Relaxed structures: Im-3m Nb(110) on R-3m KLaO2(10-14)

15 cells of Nb(110) on 4 of KLaO2(10-14), with [1-1-1] along [3-2-1-1]; the film is strained by −1.2% and −2.3% in the plane and +3.0% along its normal. The learned potential PET-MAD placed the film on the substrate, for up to three pairs of terminations. DFT then relaxed up to 6 Å on each side of the interface, with the rest of the substrate held and the rest of the film rigid, and the same atoms of each slab alone.

The interface (K28La28Nb75O56), relaxed in r2SCAN+rVV10:
187
Lattice="3.7033 7.5034 0 -11.1099 7.5034 0 0 0 43.2" pbc="T T F"
K -3.699 4.115 7.58
K 0.004 4.115 7.58
K -7.402 11.619 7.58
K -3.699 11.619 7.58
La -0.001 0.26 7.74
O -9.26 6.309 7.675
O -5.557 6.309 7.675
O -1.853 6.309 7.675
O 1.85 6.309 7.675
La -7.407 7.763 7.74
La -3.704 7.763 7.74
La -0.001 7.763 7.74
O -1.853 1.926 7.925
O -9.259 9.43 7.925
O -5.556 9.43 7.925
O -1.853 9.43 7.925
O 0.002 0.546 10.075
O -7.405 8.05 10.075
O -3.701 8.05 10.075
O 0.002 8.05 10.075
La -1.855 2.17 10.28
K -5.554 5.883 10.341
K -1.85 5.883 10.341
K 1.853 5.883 10.341
La -9.261 9.673 10.28
La -5.558 9.673 10.28
La -1.855 9.673 10.28
K -5.553 13.386 10.341
O -3.704 3.742 10.521
O -0.001 3.742 10.521
O -7.408 11.245 10.521
O -3.704 11.245 10.521
O -1.852 2.35 12.755
O -9.258 9.854 12.755
O -5.555 9.854 12.755
O -1.852 9.854 12.755
K 0 0.193 12.951
La -3.703 3.944 12.951
La 0 3.944 12.951
K -7.407 7.696 12.951
K -3.703 7.696 12.951
K 0 7.696 12.951
La -7.407 11.448 12.951
La -3.703 11.448 12.951
O -5.555 5.538 13.146
O -1.852 5.538 13.146
O 1.852 5.538 13.146
O -5.555 13.042 13.146
O -3.703 4.178 15.391
O 0 4.178 15.391
O -7.407 11.681 15.391
O -3.703 11.681 15.391
K -1.852 2.02 15.586
La -5.555 5.772 15.586
La -1.852 5.772 15.586
La 1.852 5.772 15.586
K -9.258 9.524 15.586
K -5.555 9.524 15.586
K -1.852 9.524 15.586
La -5.555 13.275 15.586
O -7.407 7.366 15.782
O -3.703 7.366 15.782
O 0 7.366 15.782
O -7.407 14.87 15.782
O -5.555 6.006 18.026
O -1.852 6.005 18.026
O 1.852 6.005 18.026
O -5.555 13.509 18.026
La 0 0.096 18.221
K -3.703 3.848 18.221
K 0 3.848 18.221
La -7.407 7.6 18.221
La -3.703 7.6 18.221
La 0 7.6 18.221
K -7.407 11.351 18.221
K -3.703 11.351 18.221
O -1.852 1.69 18.417
O -9.258 9.194 18.417
O -5.555 9.194 18.417
O -1.852 9.194 18.417
O 0.03 7.848 20.604
O 0.043 0.336 20.662
O -7.413 7.861 20.676
O -3.759 7.867 20.655
La -1.839 9.503 20.742
K -5.495 13.141 20.847
La -1.834 1.882 20.88
K -5.515 5.647 20.925
K -1.897 5.646 20.886
K 1.795 5.68 20.863
La -9.249 9.447 20.894
La -5.58 9.45 20.871
O -3.767 11.03 21.028
O -3.59 3.51 21.092
O 0.005 3.497 21.13
O -7.434 11.056 21.103
O -1.796 9.595 22.994
K -0.269 7.475 23.197
K -7.345 7.378 23.346
K -3.749 7.456 23.344
K -7.232 14.844 23.279
O -9.243 9.636 23.539
La -3.595 11.016 23.515
O -1.713 1.853 23.561
La -3.686 3.522 23.615
La -0.05 3.781 23.585
O -5.741 9.713 23.582
La -7.461 11.476 23.56
O 1.568 5.634 23.732
O -5.463 5.248 23.778
O -1.98 5.38 23.773
O -5.323 12.706 23.8
Nb -1.597 1.446 25.647
Nb 1.329 6.101 25.712
Nb -9.239 9.37 25.679
Nb -5.447 5.42 25.817
Nb -2.004 5.693 25.8
Nb -5.867 9.678 25.786
Nb -5.06 12.62 25.875
Nb -0.097 3.713 26.427
Nb -7.324 7.434 26.443
Nb -3.961 7.769 26.421
Nb -0.812 8.197 26.357
Nb -2.985 10.504 26.445
Nb -7.836 11.652 26.433
Nb -6.974 14.536 26.417
Nb -3.476 3.404 26.481
Nb 0.222 1.578 28.483
Nb -6.971 5.155 28.518
Nb -3.711 5.593 28.526
Nb -0.453 6.041 28.479
Nb 0.753 8.57 28.523
Nb -7.662 9.574 28.507
Nb -1.743 3.573 28.592
Nb 1.499 4.063 28.572
Nb 2.66 6.56 28.566
Nb -8.937 7.105 28.586
Nb -5.678 7.597 28.577
Nb -2.435 8.064 28.581
Nb -4.487 10.085 28.565
Nb -1.288 10.591 28.614
Nb -6.41 12.123 28.594
Nb -1.371 1.333 30.952
Nb -3.346 3.334 30.952
Nb -0.136 3.834 30.952
Nb -5.321 5.334 30.952
Nb -2.111 5.835 30.952
Nb 1.098 6.335 30.952
Nb -7.296 7.335 30.952
Nb -4.086 7.836 30.952
Nb -0.877 8.336 30.952
Nb -9.271 9.336 30.952
Nb -6.061 9.836 30.952
Nb -2.852 10.337 30.952
Nb -8.037 11.837 30.952
Nb -4.827 12.338 30.952
Nb -6.802 14.338 30.952
Nb 0.231 1.585 33.354
Nb -1.745 3.586 33.354
Nb 1.465 4.086 33.354
Nb -6.929 5.086 33.354
Nb -3.72 5.586 33.354
Nb -0.51 6.087 33.354
Nb 2.7 6.587 33.354
Nb -8.904 7.087 33.354
Nb -5.695 7.587 33.354
Nb -2.485 8.088 33.354
Nb 0.724 8.588 33.354
Nb -7.67 9.588 33.354
Nb -4.46 10.088 33.354
Nb -1.251 10.589 33.354
Nb -6.435 12.089 33.354
Nb -1.381 1.333 35.632
Nb -3.356 3.334 35.632
Nb -0.146 3.834 35.632
Nb -5.331 5.335 35.632
Nb -2.121 5.835 35.632
Nb 1.088 6.335 35.632
Nb -7.306 7.336 35.632
Nb -4.097 7.836 35.632
Nb -0.887 8.336 35.632
Nb -9.281 9.337 35.632
Nb -6.072 9.837 35.632
Nb -2.862 10.337 35.632
Nb -8.047 11.838 35.632
Nb -4.837 12.338 35.632
Nb -6.812 14.339 35.632

The strained slab of Im-3m Nb(110) alone (Nb75), relaxed in r2SCAN+rVV10:
75
Lattice="3.7033 7.5034 0 -11.1099 7.5034 0 0 0 22.4" pbc="T T F"
Nb -1.367 1.338 6.493
Nb -3.342 3.34 6.492
Nb -0.133 3.839 6.492
Nb -5.317 5.339 6.492
Nb -2.108 5.841 6.492
Nb 1.102 6.34 6.493
Nb -7.292 7.341 6.492
Nb -4.082 7.841 6.492
Nb -0.874 8.342 6.492
Nb -9.267 9.342 6.492
Nb -6.058 9.843 6.493
Nb -2.848 10.341 6.492
Nb -8.033 11.843 6.491
Nb -4.824 12.343 6.493
Nb -6.799 14.345 6.491
Nb 0.242 1.589 8.811
Nb -1.734 3.591 8.811
Nb 1.476 4.09 8.811
Nb -6.918 5.091 8.811
Nb -3.709 5.591 8.811
Nb -0.499 6.092 8.811
Nb 2.711 6.592 8.811
Nb -8.893 7.092 8.811
Nb -5.684 7.592 8.811
Nb -2.474 8.092 8.811
Nb 0.735 8.593 8.811
Nb -7.659 9.593 8.811
Nb -4.449 10.093 8.811
Nb -1.24 10.593 8.811
Nb -6.424 12.094 8.811
Nb -1.36 1.34 11.198
Nb -3.335 3.341 11.198
Nb -0.126 3.841 11.198
Nb -5.31 5.342 11.198
Nb -2.101 5.842 11.198
Nb 1.109 6.342 11.198
Nb -7.285 7.343 11.198
Nb -4.076 7.843 11.198
Nb -0.866 8.343 11.198
Nb -9.261 9.344 11.198
Nb -6.051 9.844 11.198
Nb -2.841 10.344 11.198
Nb -8.026 11.845 11.198
Nb -4.817 12.345 11.198
Nb -6.792 14.346 11.198
Nb 0.241 1.592 13.6
Nb -1.734 3.593 13.6
Nb 1.476 4.093 13.6
Nb -6.919 5.094 13.6
Nb -3.709 5.594 13.6
Nb -0.5 6.094 13.6
Nb 2.71 6.594 13.6
Nb -8.894 7.095 13.6
Nb -5.684 7.595 13.6
Nb -2.475 8.095 13.6
Nb 0.735 8.595 13.6
Nb -7.659 9.596 13.6
Nb -4.45 10.096 13.6
Nb -1.24 10.596 13.6
Nb -6.425 12.097 13.6
Nb -1.37 1.341 15.878
Nb -3.345 3.341 15.878
Nb -0.136 3.842 15.878
Nb -5.321 5.342 15.878
Nb -2.111 5.843 15.878
Nb 1.099 6.343 15.878
Nb -7.296 7.343 15.878
Nb -4.086 7.843 15.878
Nb -0.877 8.344 15.878
Nb -9.271 9.344 15.878
Nb -6.061 9.844 15.878
Nb -2.852 10.345 15.878
Nb -8.036 11.845 15.878
Nb -4.827 12.346 15.878
Nb -6.802 14.346 15.878
